Relaxed structures from a DFT study of chd adsorbed on Si-terminated TiSi(210) (axes b < c < a)

They can include metastable forms and reference structures, such as a clean host or a free molecule. Learned potentials proposed many of the starting structures, and made any amorphous part.

A slab (C6H8Si32Ti32), relaxed in rev-vdW-DF2 with the first 36 atoms held:
78
Lattice="10.9641 0 0 -4.5495 8.8918 0 0 0 25" pbc="T T F"
Si -0.157 1.901 6
Si 4.657 3.206 6
Si -2.432 6.347 6
Si 2.382 7.652 6
Ti 2.087 3.151 6.142
Ti 6.984 4.295 6.142
Ti -0.188 7.597 6.142
Ti 4.709 8.741 6.142
Ti 1.447 0.019 6.636
Ti 6.344 1.162 6.636
Ti -0.828 4.465 6.636
Ti 4.069 5.608 6.636
Si 3.774 1.107 6.778
Si 8.588 2.413 6.778
Si 1.499 5.553 6.778
Si 6.313 6.859 6.778
Si 8.401 0.67 8.426
Si 2.251 1.975 8.426
Si 6.126 5.116 8.426
Si -0.024 6.421 8.426
Ti -0.319 1.92 8.568
Ti 4.578 3.064 8.568
Ti -2.594 6.366 8.568
Ti 2.303 7.51 8.568
Ti 7.73 3.234 9.062
Ti 1.663 4.377 9.062
Ti 5.455 7.68 9.062
Ti -0.612 8.823 9.062
Si 6.182 1.181 9.204
Si -0.907 4.322 9.204
Si 3.907 5.627 9.204
Si -3.182 8.768 9.204
Si -0.155 0.744 10.852
Si 3.72 3.885 10.852
Si -2.43 5.19 10.852
Si 1.445 8.331 10.852
Ti 8.229 0.707 11.023
Ti 2.18 1.818 11.035
Ti 5.95 5.143 11.035
Ti -0.098 6.262 11.043
Ti 5.311 1.996 11.513
Ti -0.758 3.14 11.499
Ti 3.049 6.44 11.488
Ti -3.014 7.585 11.511
Si 7.603 3.143 11.622
Si 5.358 7.575 11.617
Si -0.751 8.771 11.63
Si 1.504 4.352 11.662
Ti -0.186 0.601 13.346
Ti 3.527 3.87 13.382
Ti -2.499 5.051 13.355
Ti 1.309 8.384 13.354
Si 3.927 8.48 13.433
Si 1.28 2.655 13.455
Si 6.139 3.943 13.521
Si -0.937 7.118 13.543
Ti 2.938 0.794 13.766
Ti 7.835 1.954 13.782
Ti 5.574 6.387 13.805
Ti 0.754 5.218 13.962
Si 2.984 6.441 14.038
Si 5.218 1.843 14.187
Si -0.94 3.143 14.165
Si -3.187 7.596 14.203
H 3.242 3.736 15.644
C 2.728 4.723 15.622
C 3.589 5.967 15.8
H 4.657 5.686 15.96
H 1.417 8.053 16.081
C 1.404 4.768 16.177
H 0.86 3.828 16.3
C 0.779 5.981 16.445
H -0.26 5.96 16.782
C 1.591 7.218 16.786
C 3.091 6.91 16.902
H 3.674 7.844 16.891
H 1.233 7.601 17.76
H 3.276 6.416 17.875

A slab (C6H8Si32Ti32), relaxed in rev-vdW-DF2 with the first 36 atoms held:
78
Lattice="10.9641 0 0 -4.5495 8.8918 0 0 0 25" pbc="T T F"
Si -0.157 1.901 6
Si 4.657 3.206 6
Si -2.432 6.347 6
Si 2.382 7.652 6
Ti 2.087 3.151 6.142
Ti 6.984 4.295 6.142
Ti -0.188 7.597 6.142
Ti 4.709 8.741 6.142
Ti 1.447 0.019 6.636
Ti 6.344 1.162 6.636
Ti -0.828 4.465 6.636
Ti 4.069 5.608 6.636
Si 3.774 1.107 6.778
Si 8.588 2.413 6.778
Si 1.499 5.553 6.778
Si 6.313 6.859 6.778
Si 8.401 0.67 8.426
Si 2.251 1.975 8.426
Si 6.126 5.116 8.426
Si -0.024 6.421 8.426
Ti -0.319 1.92 8.568
Ti 4.578 3.064 8.568
Ti -2.594 6.366 8.568
Ti 2.303 7.51 8.568
Ti 7.73 3.234 9.062
Ti 1.663 4.377 9.062
Ti 5.455 7.68 9.062
Ti -0.612 8.823 9.062
Si 6.182 1.181 9.204
Si -0.907 4.322 9.204
Si 3.907 5.627 9.204
Si -3.182 8.768 9.204
Si -0.155 0.744 10.852
Si 3.72 3.885 10.852
Si -2.43 5.19 10.852
Si 1.445 8.331 10.852
Ti 8.234 0.687 11.04
Ti 2.17 1.833 11.04
Ti 5.956 5.156 11.02
Ti -0.108 6.269 11.036
Ti 5.321 1.995 11.501
Ti -0.747 3.139 11.508
Ti 3.054 6.45 11.507
Ti -3.034 7.573 11.542
Si 7.627 3.138 11.604
Si 1.515 4.357 11.623
Si -0.763 8.791 11.61
Si 5.357 7.572 11.695
Ti -0.249 0.699 13.347
Ti 3.571 3.926 13.339
Ti 1.327 8.374 13.347
Si 6.134 3.899 13.369
Ti -2.547 5.089 13.389
Si 1.294 2.76 13.536
Si -0.958 7.197 13.483
Si 3.903 8.379 13.523
Ti 3.007 0.936 13.71
Ti 7.869 1.915 13.746
Ti 0.661 5.301 13.762
Ti 5.628 6.337 14.015
Si 5.287 1.86 14.205
Si -0.951 3.22 14.186
Si 2.945 6.303 14.164
Si -3.145 7.891 14.262
H 8.012 4.805 15.645
C 7.333 5.684 15.675
C -3.031 7.026 16.011
H 5.622 4.415 16.099
C 6.009 5.437 16.134
H 5.466 8.633 16.141
H -1.958 6.919 16.244
C 5.146 6.487 16.451
H 4.134 6.236 16.771
C 5.69 7.837 16.879
C -3.766 7.764 17.131
H -3.347 8.776 17.259
H 5.163 8.146 17.799
H -3.593 7.214 18.074

A slab (C6H8Si32Ti32), relaxed in rev-vdW-DF2 with the first 36 atoms held:
78
Lattice="10.9641 0 0 -4.5495 8.8918 0 0 0 25" pbc="T T F"
Si -0.157 1.901 6
Si 4.657 3.206 6
Si -2.432 6.347 6
Si 2.382 7.652 6
Ti 2.087 3.151 6.142
Ti 6.984 4.295 6.142
Ti -0.188 7.597 6.142
Ti 4.709 8.741 6.142
Ti 1.447 0.019 6.636
Ti 6.344 1.162 6.636
Ti -0.828 4.465 6.636
Ti 4.069 5.608 6.636
Si 3.774 1.107 6.778
Si 8.588 2.413 6.778
Si 1.499 5.553 6.778
Si 6.313 6.859 6.778
Si 8.401 0.67 8.426
Si 2.251 1.975 8.426
Si 6.126 5.116 8.426
Si -0.024 6.421 8.426
Ti -0.319 1.92 8.568
Ti 4.578 3.064 8.568
Ti -2.594 6.366 8.568
Ti 2.303 7.51 8.568
Ti 7.73 3.234 9.062
Ti 1.663 4.377 9.062
Ti 5.455 7.68 9.062
Ti -0.612 8.823 9.062
Si 6.182 1.181 9.204
Si -0.907 4.322 9.204
Si 3.907 5.627 9.204
Si -3.182 8.768 9.204
Si -0.155 0.744 10.852
Si 3.72 3.885 10.852
Si -2.43 5.19 10.852
Si 1.445 8.331 10.852
Ti 8.23 0.695 11.034
Ti 2.173 1.824 11.046
Ti 5.956 5.141 11.035
Ti -0.101 6.262 11.04
Ti 5.316 1.997 11.511
Ti -0.745 3.143 11.503
Ti 3.05 6.448 11.496
Ti -3.021 7.585 11.507
Si 7.62 3.135 11.623
Si 5.35 7.582 11.622
Si -0.752 8.783 11.626
Si 1.517 4.358 11.666
Ti -2.487 5.064 13.347
Ti -0.2 0.617 13.351
Ti 3.601 3.897 13.353
Ti 1.328 8.344 13.358
Si 1.31 2.717 13.524
Si 6.182 3.909 13.527
Si -0.953 7.152 13.508
Si 3.917 8.356 13.521
Ti 2.94 0.818 13.761
Ti 7.861 1.889 13.757
Ti 5.608 6.344 13.758
Ti 0.676 5.272 13.914
Si 3.002 6.264 14.147
Si 5.235 1.826 14.187
Si -0.949 3.141 14.156
Si -3.192 7.618 14.188
H 1.45 8.304 16.009
H -1.122 5.436 16.251
H 0.916 4.067 16.354
C -0.163 5.905 16.486
H -0.897 7.936 16.511
C 0.967 5.14 16.569
C -0.173 7.298 17.045
C 1.214 7.946 17.046
C 2.186 5.68 17.165
H 3.005 4.989 17.378
C 2.294 6.995 17.452
H 1.218 8.858 17.662
H 3.216 7.392 17.883
H -0.551 7.218 18.086

A slab (C6H8Si32Ti32), relaxed in rev-vdW-DF2 with the first 36 atoms held:
78
Lattice="10.9641 0 0 -4.5495 8.8918 0 0 0 25" pbc="T T F"
Si -0.157 1.901 6
Si 4.657 3.206 6
Si -2.432 6.347 6
Si 2.382 7.652 6
Ti 2.087 3.151 6.142
Ti 6.984 4.295 6.142
Ti -0.188 7.597 6.142
Ti 4.709 8.741 6.142
Ti 1.447 0.019 6.636
Ti 6.344 1.162 6.636
Ti -0.828 4.465 6.636
Ti 4.069 5.608 6.636
Si 3.774 1.107 6.778
Si 8.588 2.413 6.778
Si 1.499 5.553 6.778
Si 6.313 6.859 6.778
Si 8.401 0.67 8.426
Si 2.251 1.975 8.426
Si 6.126 5.116 8.426
Si -0.024 6.421 8.426
Ti -0.319 1.92 8.568
Ti 4.578 3.064 8.568
Ti -2.594 6.366 8.568
Ti 2.303 7.51 8.568
Ti 7.73 3.234 9.062
Ti 1.663 4.377 9.062
Ti 5.455 7.68 9.062
Ti -0.612 8.823 9.062
Si 6.182 1.181 9.204
Si -0.907 4.322 9.204
Si 3.907 5.627 9.204
Si -3.182 8.768 9.204
Si -0.155 0.744 10.852
Si 3.72 3.885 10.852
Si -2.43 5.19 10.852
Si 1.445 8.331 10.852
Ti 8.232 0.693 11.035
Ti 2.164 1.819 11.029
Ti 5.958 5.141 11.037
Ti -0.1 6.273 11.029
Ti 5.326 2.01 11.489
Ti -0.747 3.136 11.489
Ti 3.041 6.44 11.522
Ti -3.007 7.61 11.521
Si 7.624 3.131 11.611
Si 1.52 4.336 11.614
Si 5.347 7.583 11.63
Si -0.759 8.834 11.694
Ti 3.595 3.924 13.347
Ti -2.481 5.033 13.33
Ti -0.223 0.614 13.38
Si -0.95 7.109 13.405
Ti 1.319 8.327 13.367
Si 1.326 2.709 13.481
Si 6.182 3.899 13.518
Si 3.899 8.349 13.538
Ti 0.66 5.243 13.747
Ti 5.543 6.309 13.749
Ti 7.859 1.895 13.751
Ti 2.881 0.748 14.106
Si 5.251 1.812 14.12
Si -0.929 3.174 14.147
Si 2.944 6.264 14.208
Si -3.229 7.495 14.213
H -0.245 0.7 15.711
C -2.341 7.909 16.074
C 1.664 1.716 16.183
H 1.449 2.785 16.221
H -2.003 6.878 16.244
C -1.214 8.854 16.219
C 2.985 1.316 16.411
H -0.213 8.488 16.443
C 0.511 0.793 16.53
H 3.759 2.065 16.591
H 6.614 7.56 16.868
C -3.541 8.306 16.942
H -0.075 1.256 17.346
H -3.205 8.335 17.994

A slab (C6H8Si32Ti32), relaxed in rev-vdW-DF2 with the first 36 atoms held:
78
Lattice="10.9641 0 0 -4.5495 8.8918 0 0 0 25" pbc="T T F"
Si -0.157 1.901 6
Si 4.657 3.206 6
Si -2.432 6.347 6
Si 2.382 7.652 6
Ti 2.087 3.151 6.142
Ti 6.984 4.295 6.142
Ti -0.188 7.597 6.142
Ti 4.709 8.741 6.142
Ti 1.447 0.019 6.636
Ti 6.344 1.162 6.636
Ti -0.828 4.465 6.636
Ti 4.069 5.608 6.636
Si 3.774 1.107 6.778
Si 8.588 2.413 6.778
Si 1.499 5.553 6.778
Si 6.313 6.859 6.778
Si 8.401 0.67 8.426
Si 2.251 1.975 8.426
Si 6.126 5.116 8.426
Si -0.024 6.421 8.426
Ti -0.319 1.92 8.568
Ti 4.578 3.064 8.568
Ti -2.594 6.366 8.568
Ti 2.303 7.51 8.568
Ti 7.73 3.234 9.062
Ti 1.663 4.377 9.062
Ti 5.455 7.68 9.062
Ti -0.612 8.823 9.062
Si 6.182 1.181 9.204
Si -0.907 4.322 9.204
Si 3.907 5.627 9.204
Si -3.182 8.768 9.204
Si -0.155 0.744 10.852
Si 3.72 3.885 10.852
Si -2.43 5.19 10.852
Si 1.445 8.331 10.852
Ti 8.235 0.696 11.045
Ti 2.17 1.828 11.041
Ti 5.951 5.152 11.023
Ti -0.102 6.266 11.033
Ti 5.32 2.006 11.508
Ti -0.75 3.137 11.516
Ti 3.053 6.449 11.495
Ti -3.024 7.567 11.495
Si 7.616 3.152 11.619
Si 1.517 4.346 11.62
Si -0.761 8.799 11.616
Si 5.356 7.571 11.688
Ti 3.576 3.933 13.345
Ti -0.234 0.669 13.368
Ti -2.453 5.096 13.351
Ti 1.334 8.411 13.352
Si 1.31 2.739 13.536
Si 6.169 3.972 13.464
Si -0.912 7.199 13.493
Si 3.899 8.393 13.517
Ti 7.865 1.93 13.749
Ti 2.986 0.876 13.751
Ti 0.666 5.278 13.758
Si 2.921 6.315 14.135
Ti 5.631 6.429 14.072
Si -3.164 7.74 14.095
Si 5.265 1.898 14.198
Si -0.935 3.201 14.2
H -2.471 5.675 15.596
C 7.587 6.326 15.678
C 6.389 5.485 15.953
H 6.513 4.414 16.115
H 0.314 0.318 16.249
C 5.247 6.185 16.41
C 5.285 7.581 16.415
H 4.348 8.128 16.549
H 4.325 5.638 16.618
H -2.26 7.936 16.719
C -3.198 7.367 16.823
C 6.547 8.3 16.849
H -3.14 6.799 17.767
H 6.388 8.658 17.885
